Relaxed structures from a DFT study of Zn on Ga's site at the As core of the 90° Shockley partial in GaAs (F-43m)

They can include metastable forms and reference structures, such as a clean host or a free molecule. Learned potentials proposed many of the starting structures, and made any amorphous part.

The defect in the dipole's cell (As288Ga287Zn, charge -3), relaxed in r2SCAN:
576
Lattice="19.6274 -19.6999 0.0151 21.968 19.6999 -0.0305 0 0 16.0337" pbc="T T T"
As 20.439 -16.827 0.039
Ga 22.724 -15.996 0.028
As 15.674 -13.54 0.024
As 22.626 -13.537 0.016
Ga 17.991 -12.718 0.023
As 10.979 -10.25 0.029
As 17.965 -10.253 0.014
Ga 13.31 -9.417 0.005
Ga 20.283 -9.436 0.008
As 20.32 -6.976 0.005
Ga 29.518 -6.178 -0.004
Ga 8.595 -6.115 0.024
Ga 15.698 -6.139 0.003
As 36.231 -3.789 -0.005
As 8.504 -3.658 0.026
Ga 3.817 -2.87 0.036
Ga 18.184 -2.866 -0.003
As 18.527 -0.422 -0.003
As 38.255 -0.436 0.002
As 35.434 2.805 0.011
As 21.143 2.873 -0.011
Ga 30.618 3.618 0.019
Ga 37.736 3.692 0.01
Ga 16.644 3.758 -0.007
As 30.601 6.111 0.02
As 16.712 6.192 -0.005
As 23.587 6.161 -0.008
Ga 19.007 6.999 -0.007
Ga 25.922 6.969 -0.006
Ga 32.939 6.954 0.001
As 19.023 9.444 0
As 25.95 9.434 -0.002
Ga 14.432 10.222 0.008
Ga 21.323 10.264 -0.003
Ga 28.276 10.26 0.007
As 14.405 12.653 0.039
As 21.284 12.715 0.004
As 28.247 12.726 -0.001
Ga 16.691 13.48 -0.007
Ga 23.586 13.539 0.001
As 23.484 15.992 0.005
Ga 18.852 16.801 0.002
As 3.49 -0.416 0.115
Ga 1.161 0.417 0.08
Ga 7.914 0.399 0.067
Ga 31.906 -2.962 0.163
Ga 13.888 0.623 0.269
As 32.484 -0.587 0.627
Ga 11.646 0.613 1.305
As 34.713 -0.615 1.795
Ga 12.177 -6.049 1.949
As 12.24 -3.566 1.857
As 28.768 -0.467 1.883
Ga 24.329 0.42 1.915
As 10.972 2.934 1.896
Ga 8.704 7.016 1.943
As 16.976 -16.824 2.038
Ga 19.276 -15.994 2.038
As 19.165 -13.537 2.025
As 26.047 -13.505 1.991
Ga 14.461 -12.757 2.027
Ga 21.469 -12.718 2.017
As 14.461 -10.267 2.017
As 21.436 -10.262 2.009
As 28.306 -10.255 1.982
Ga 30.617 -9.499 1.989
Ga 9.818 -9.389 2.035
Ga 16.793 -9.438 2.02
Ga 23.738 -9.432 2.004
As 30.607 -7.078 1.988
As 16.835 -6.967 2.021
As 23.767 -6.98 1.997
As 9.828 -6.895 2.024
Ga 19.171 -6.153 2.01
Ga 26.075 -6.168 1.986
As 5.032 -3.672 2.045
As 19.299 -3.692 2.011
As 26.166 -3.714 1.974
Ga 35.109 -3.027 2.019
Ga 21.638 -2.858 1.989
Ga 28.477 -2.922 1.969
Ga 14.681 -2.807 1.98
As 21.966 -0.41 1.977
Ga 17.498 0.415 2.027
Ga 39.275 0.418 2.024
As 4.243 2.871 2.017
As 17.718 2.873 1.999
As 24.642 2.869 1.974
Ga 34.142 3.544 2.007
Ga 20.023 3.703 1.998
Ga 27.027 3.652 1.973
Ga 6.494 3.755 1.97
Ga 13.215 3.825 1.966
As 27.094 6.13 1.991
As 34.096 6.061 2
As 13.273 6.242 1.994
As 20.129 6.159 1.999
Ga 29.442 6.948 2.026
Ga 15.577 6.994 2.001
Ga 22.442 6.985 1.999
As 15.581 9.425 2.011
As 22.475 9.443 2.004
As 29.462 9.437 2.013
Ga 17.871 10.252 2.008
Ga 24.792 10.267 2.004
As 17.827 12.695 2.015
As 24.764 12.728 2.008
Ga 20.113 13.527 2.008
Ga 27.082 13.567 2.011
As 20.004 15.977 2.01
Ga 22.282 16.814 2.005
As 21.972 19.272 2.02
Ga 32.897 -6.298 2.088
Ga 7.35 -2.793 2.077
As 15.21 -0.397 2.059
Ga 4.672 0.423 2.097
As 31.695 2.757 2.088
As 32.859 -3.882 2.18
As 7.052 -0.337 2.219
Ga 31.052 0.342 2.326
As 11.757 -0.359 3.635
Ga 11.192 -2.748 3.918
Ga 27.666 0.378 3.881
Ga 9.861 3.804 3.927
As 9.848 6.234 3.939
As 20.436 -16.829 4.041
Ga 22.725 -16 4.036
As 15.667 -13.554 4.029
As 22.614 -13.548 4.022
Ga 17.986 -12.729 4.026
Ga 24.905 -12.723 4.01
As 10.98 -10.266 4.032
As 17.964 -10.265 4.019
As 24.861 -10.277 4.005
Ga 27.157 -9.475 3.991
Ga 13.301 -9.393 4.013
Ga 20.282 -9.445 4.013
As 20.321 -6.987 4.007
As 27.154 -7.045 3.991
As 13.321 -6.9 3.989
Ga 29.465 -6.326 3.991
Ga 22.634 -6.155 3.998
Ga 15.676 -6.11 4.023
Ga 8.675 -6.004 4.037
As 29.453 -3.917 3.965
As 22.752 -3.7 3.989
As 15.774 -3.642 4.03
As 8.704 -3.495 4.042
Ga 3.784 -2.878 4.036
Ga 25.07 -2.876 3.974
Ga 18.157 -2.848 4.013
As 3.448 -0.423 4.039
As 25.348 -0.425 3.955
As 38.073 -0.433 3.966
Ga 1.121 0.412 4.034
Ga 14.055 0.4 4.046
Ga 20.868 0.42 4.013
Ga 35.668 0.381 3.972
As 28.155 2.815 4.004
As 35.403 2.84 4.009
As 14.287 2.874 3.954
As 21.157 2.871 3.996
As 7.578 2.998 3.998
Ga 16.583 3.69 3.997
Ga 23.497 3.696 3.986
Ga 37.735 3.68 4.002
As 16.682 6.145 4.005
As 23.601 6.16 3.996
Ga 32.942 6.933 4.013
Ga 12.139 7.022 3.996
Ga 18.982 6.971 4.004
Ga 25.937 6.978 3.994
As 12.129 9.444 3.997
As 19.008 9.423 4.011
As 25.974 9.451 4.002
Ga 14.441 10.202 4.025
Ga 21.309 10.254 4.008
Ga 28.305 10.298 4.012
As 21.269 12.708 4.013
As 28.309 12.784 4.008
Ga 16.679 13.503 4.028
Ga 23.57 13.532 4.008
As 23.457 15.985 4.009
Ga 18.834 16.816 4.008
As 36.212 -3.753 4.063
As 18.517 -0.405 4.071
Ga 30.581 3.606 4.089
As 30.594 6.098 4.053
As 14.418 12.621 4.06
Ga 31.677 -3.047 4.169
Ga 8.084 0.611 4.302
As 31.139 -0.645 4.596
Ga 10.319 0.605 5.335
As 28.867 -0.64 5.742
As 10.947 2.929 5.909
As 16.946 -16.833 6.046
Ga 19.255 -16.009 6.042
As 19.151 -13.549 6.035
As 26.042 -13.507 6.027
Ga 14.498 -12.717 6.035
Ga 21.457 -12.731 6.028
As 21.422 -10.273 6.02
As 28.304 -10.264 5.994
As 14.479 -10.242 6.015
Ga 30.607 -9.48 6.016
Ga 9.821 -9.402 6.039
Ga 16.808 -9.43 6.022
Ga 23.724 -9.448 6.008
As 30.593 -7.06 6.02
As 16.849 -6.968 6.013
As 23.745 -6.999 6.005
As 9.829 -6.906 6.037
Ga 19.182 -6.155 6.012
Ga 26.051 -6.205 5.997
Ga 12.174 -6.054 6.014
As 26.11 -3.76 5.987
As 5.004 -3.701 6.027
As 19.311 -3.699 6.004
As 12.228 -3.565 6.01
Ga 28.414 -3.038 5.956
Ga 21.649 -2.866 5.999
Ga 7.309 -2.812 6.023
As 21.981 -0.42 6.006
As 34.717 -0.447 6.028
Ga 24.305 0.427 5.983
Ga 39.212 0.403 5.999
As 4.234 2.874 6.027
As 17.697 2.868 6.007
As 24.627 2.874 5.997
Ga 13.236 3.722 5.969
Ga 20.018 3.688 5.998
Ga 26.995 3.682 5.989
Ga 6.497 3.754 6.026
As 20.125 6.148 6.004
As 27.084 6.149 6.006
As 34.148 6.138 6.021
As 13.26 6.169 5.986
Ga 8.707 7.002 5.96
Ga 15.558 6.97 6.012
Ga 22.441 6.973 6
Ga 29.433 6.961 6.042
As 15.573 9.409 6.031
As 22.471 9.432 6.007
As 29.459 9.444 6.022
Ga 17.863 10.246 6.015
Ga 24.788 10.252 6.005
As 17.823 12.692 6.028
As 24.754 12.712 6.007
Ga 20.106 13.539 6.014
Ga 27.068 13.546 6.004
As 19.996 15.992 6.017
Ga 22.278 16.826 6.012
As 21.962 19.283 6.003
Ga 32.889 -6.277 6.067
As 32.832 -3.863 6.124
Ga 35.033 -2.898 6.05
Ga 14.639 -2.779 6.058
As 6.76 -0.401 6.101
Ga 4.48 0.411 6.069
Ga 17.323 0.422 6.068
As 31.885 2.835 6.099
Ga 34.226 3.663 6.053
As 14.929 -0.328 6.197
Ga 32.383 0.421 6.36
As 10.205 -0.386 7.641
Ga 10.816 -2.774 7.918
As 25.491 -0.427 7.926
Ga 27.899 0.392 7.867
Ga 9.874 3.776 7.928
As 20.425 -16.832 8.047
Ga 22.713 -16.005 8.04
As 15.669 -13.547 8.045
As 22.615 -13.548 8.031
Ga 17.986 -12.722 8.042
Ga 24.895 -12.691 8.019
As 10.981 -10.264 8.048
As 17.962 -10.257 8.032
As 24.861 -10.252 8.015
Ga 27.163 -9.457 7.998
Ga 13.311 -9.423 8.025
Ga 20.28 -9.44 8.026
As 20.317 -6.98 8.022
As 27.166 -7.024 8.005
As 13.352 -6.946 7.997
Ga 22.635 -6.155 8.014
Ga 29.465 -6.244 8.019
Ga 8.597 -6.117 8.041
Ga 15.699 -6.141 8.02
As 29.481 -3.822 7.995
As 8.506 -3.659 8.042
As 15.829 -3.684 8.012
As 22.756 -3.696 8.008
Ga 3.812 -2.867 8.043
Ga 18.188 -2.868 8.014
Ga 25.08 -2.867 7.996
As 18.532 -0.424 8.012
As 38.162 -0.431 8.028
Ga 20.855 0.419 7.994
As 28.193 2.84 7.968
As 35.423 2.803 8.047
As 7.632 2.88 8.005
As 21.145 2.869 8.005
As 14.363 3.005 8.006
Ga 23.483 3.699 8.001
Ga 37.724 3.684 8.034
Ga 16.645 3.757 8.012
As 30.604 6.094 8.041
As 9.842 6.209 7.96
As 16.712 6.192 8.017
As 23.588 6.157 8.008
Ga 32.946 6.936 8.037
Ga 12.14 6.991 7.987
Ga 19.007 6.999 8.009
Ga 25.923 6.967 8.013
As 12.133 9.418 7.994
As 19.023 9.444 8.016
As 25.951 9.432 8.015
Ga 14.428 10.23 8.032
Ga 21.322 10.268 8.01
Ga 28.277 10.259 8.027
As 21.28 12.72 8.013
As 28.248 12.725 8.016
Ga 16.662 13.526 8.023
Ga 23.582 13.542 8.011
As 23.478 15.996 8.009
Ga 18.818 16.816 8.02
As 36.183 -3.734 8.051
Ga 31.745 -2.993 8.125
As 3.464 -0.416 8.107
Ga 35.794 0.322 8.116
Ga 1.121 0.409 8.056
Ga 7.916 0.399 8.081
Ga 30.608 3.596 8.087
As 14.391 12.662 8.069
Ga 13.888 0.624 8.286
As 32.214 -0.682 8.451
Ga 11.646 0.614 9.323
As 12.24 -3.567 9.873
As 28.741 -0.482 9.946
Ga 24.328 0.416 9.942
As 10.972 2.936 9.914
As 19.164 -13.541 10.042
As 26.046 -13.506 10.007
Ga 21.466 -12.722 10.034
As 14.463 -10.27 10.036
As 21.432 -10.266 10.028
As 28.307 -10.255 9.998
Ga 30.619 -9.49 10.01
Ga 16.794 -9.439 10.039
Ga 23.732 -9.438 10.023
As 30.61 -7.071 10.008
As 16.836 -6.967 10.039
As 23.758 -6.987 10.018
As 9.829 -6.897 10.04
Ga 19.172 -6.154 10.029
Ga 26.063 -6.178 10.009
Ga 12.177 -6.051 9.966
As 19.301 -3.693 10.031
As 26.151 -3.727 10.004
Ga 21.64 -2.859 10.012
Ga 28.457 -2.932 10.001
Ga 14.682 -2.808 9.996
As 21.965 -0.412 9.997
Ga 17.499 0.413 10.042
Ga 39.294 0.41 10.019
As 4.238 2.87 10.028
As 17.719 2.871 10.015
As 24.643 2.866 9.994
Ga 20.024 3.7 10.013
Ga 27.027 3.653 10.003
Ga 6.491 3.753 9.984
Ga 13.214 3.827 9.983
As 34.102 6.043 10.035
As 27.095 6.131 10.009
As 13.272 6.245 10.013
As 20.131 6.157 10.013
Ga 29.446 6.94 10.049
Ga 8.704 7.017 9.961
Ga 15.576 6.999 10.02
Ga 22.442 6.986 10.013
As 15.579 9.433 10.032
As 22.474 9.444 10.016
As 29.464 9.432 10.029
Ga 17.868 10.26 10.018
Ga 24.791 10.269 10.018
As 17.825 12.702 10.019
As 24.762 12.731 10.019
Ga 20.111 13.533 10.017
Ga 27.08 13.569 10.024
As 20.004 15.978 10.012
Ga 22.281 16.814 10.01
As 21.987 19.271 10.015
As 16.969 -16.83 10.059
Ga 19.265 -15.999 10.052
Ga 14.46 -12.761 10.052
Ga 9.819 -9.393 10.052
Ga 32.885 -6.22 10.102
As 5.028 -3.67 10.055
Ga 7.347 -2.791 10.089
Ga 35.089 -2.83 10.067
As 15.21 -0.398 10.075
As 34.652 -0.443 10.114
Ga 4.658 0.422 10.096
As 31.718 2.718 10.117
Ga 34.166 3.514 10.071
As 32.85 -3.801 10.15
As 7.042 -0.337 10.227
Ga 31.058 0.291 10.319
As 11.756 -0.359 11.651
Ga 11.19 -2.748 11.934
Ga 27.645 0.387 11.914
Ga 9.859 3.807 11.944
As 22.617 -13.547 12.039
Ga 17.995 -12.72 12.045
Ga 24.906 -12.722 12.027
As 17.97 -10.259 12.038
As 24.865 -10.276 12.023
Ga 27.16 -9.471 12.007
Ga 13.301 -9.391 12.03
Ga 20.285 -9.441 12.032
As 20.323 -6.984 12.028
As 27.16 -7.041 12.011
As 13.321 -6.899 12.006
Ga 29.469 -6.311 12.007
Ga 22.635 -6.153 12.021
Ga 15.676 -6.109 12.04
As 29.476 -3.906 11.986
As 22.754 -3.7 12.015
As 36.239 -3.747 12.034
As 15.774 -3.642 12.047
Ga 3.784 -2.878 12.048
Ga 25.072 -2.878 12.006
Ga 18.156 -2.848 12.031
As 3.458 -0.422 12.049
As 25.337 -0.426 11.987
Ga 1.137 0.415 12.037
Ga 20.864 0.42 12.031
Ga 35.96 0.354 11.966
As 28.164 2.817 12.022
As 14.287 2.874 11.97
As 21.156 2.872 12.013
As 7.576 3 12.013
Ga 16.583 3.69 12.013
Ga 23.495 3.698 12.002
Ga 37.735 3.691 12.031
As 16.683 6.144 12.02
As 9.849 6.238 11.957
As 23.601 6.162 12.011
Ga 32.943 6.935 12.033
Ga 12.14 7.029 12.015
Ga 18.983 6.97 12.016
Ga 25.936 6.982 12.01
As 19.01 9.422 12.018
As 12.133 9.453 12.017
As 25.973 9.455 12.017
Ga 14.437 10.233 12.039
Ga 21.31 10.255 12.021
Ga 28.305 10.3 12.026
As 21.271 12.707 12.022
As 28.307 12.787 12.022
Ga 16.688 13.52 12.03
Ga 23.571 13.533 12.021
As 23.458 15.986 12.019
Ga 18.869 16.815 12.028
As 20.434 -16.829 12.056
Ga 22.723 -16 12.051
As 15.683 -13.543 12.05
As 10.98 -10.264 12.05
Ga 8.673 -6.001 12.05
As 8.701 -3.493 12.056
As 18.515 -0.405 12.088
As 38.293 -0.432 12.057
Ga 14.055 0.399 12.062
As 35.444 2.813 12.07
Ga 30.613 3.585 12.125
As 30.599 6.086 12.067
As 14.417 12.659 12.064
Ga 31.694 -2.994 12.163
Ga 8.076 0.611 12.314
As 31.266 -0.606 12.66
Ga 10.313 0.604 13.348
As 28.923 -0.609 13.729
As 10.944 2.928 13.924
As 26.046 -13.501 14.045
Ga 14.499 -12.709 14.047
Ga 21.467 -12.723 14.046
As 21.432 -10.265 14.038
As 28.313 -10.252 14.011
As 14.482 -10.235 14.032
Ga 30.615 -9.462 14.035
Ga 16.81 -9.426 14.039
Ga 23.733 -9.438 14.025
As 16.849 -6.964 14.03
As 23.759 -6.989 14.024
As 30.613 -7.037 14.033
Ga 19.181 -6.152 14.03
Ga 26.067 -6.19 14.016
Ga 12.172 -6.052 14.029
As 5.002 -3.699 14.045
As 19.309 -3.697 14.023
As 26.147 -3.747 14.011
As 12.227 -3.563 14.026
Ga 28.453 -2.995 13.967
Ga 21.645 -2.865 14.019
Ga 35.115 -2.897 14.028
Ga 7.306 -2.811 14.04
As 34.864 -0.469 13.955
As 21.971 -0.418 14.026
Ga 24.29 0.433 14.003
Ga 39.369 0.421 14.046
As 4.233 2.877 14.044
As 17.697 2.868 14.022
As 24.625 2.879 14.013
Ga 13.235 3.721 13.984
Ga 20.017 3.69 14.014
Ga 26.995 3.687 13.997
Ga 6.497 3.757 14.043
As 34.153 6.147 14.039
As 13.26 6.168 14.001
As 20.125 6.151 14.02
As 27.084 6.155 14.02
Ga 8.71 7.01 13.978
Ga 15.557 6.974 14.023
Ga 22.44 6.975 14.015
Ga 29.435 6.963 14.047
As 15.574 9.414 14.037
As 22.471 9.434 14.022
As 29.458 9.448 14.035
Ga 17.869 10.238 14.024
Ga 24.787 10.255 14.022
As 17.838 12.679 14.024
As 24.752 12.714 14.023
Ga 20.12 13.528 14.033
Ga 27.067 13.547 14.02
As 20.022 15.977 14.034
Ga 22.3 16.82 14.035
As 16.97 -16.829 14.07
Ga 19.269 -16 14.065
As 19.164 -13.54 14.053
Ga 9.818 -9.395 14.052
As 9.827 -6.9 14.052
Ga 32.906 -6.236 14.082
As 32.883 -3.814 14.126
Ga 14.637 -2.778 14.074
As 6.758 -0.4 14.12
Ga 4.477 0.412 14.09
Ga 17.321 0.423 14.085
As 31.893 2.797 14.122
Ga 34.209 3.669 14.052
As 22.068 19.284 14.053
As 14.928 -0.328 14.214
Zn 32.638 0.453 14.372
As 10.203 -0.385 15.657
Ga 27.907 0.4 15.832
Ga 10.814 -2.773 15.935
As 25.494 -0.418 15.935
Ga 35.933 0.35 15.934
Ga 9.874 3.775 15.944
Ga 24.907 -12.675 16.037
As 24.881 -10.232 16.031
Ga 27.186 -9.426 16.015
As 27.21 -6.981 16.02
As 13.351 -6.942 16.013
Ga 22.639 -6.151 16.029
As 15.826 -3.682 16.029
As 22.762 -3.692 16.023
As 29.587 -3.728 16.011
Ga 25.085 -2.858 16.003
Ga 20.849 0.423 16.012
As 28.198 2.849 15.974
As 7.631 2.88 16.023
As 14.362 3.004 16.021
Ga 23.481 3.704 16.015
As 9.843 6.209 15.976
Ga 12.141 6.989 16.002
As 12.135 9.417 16.008
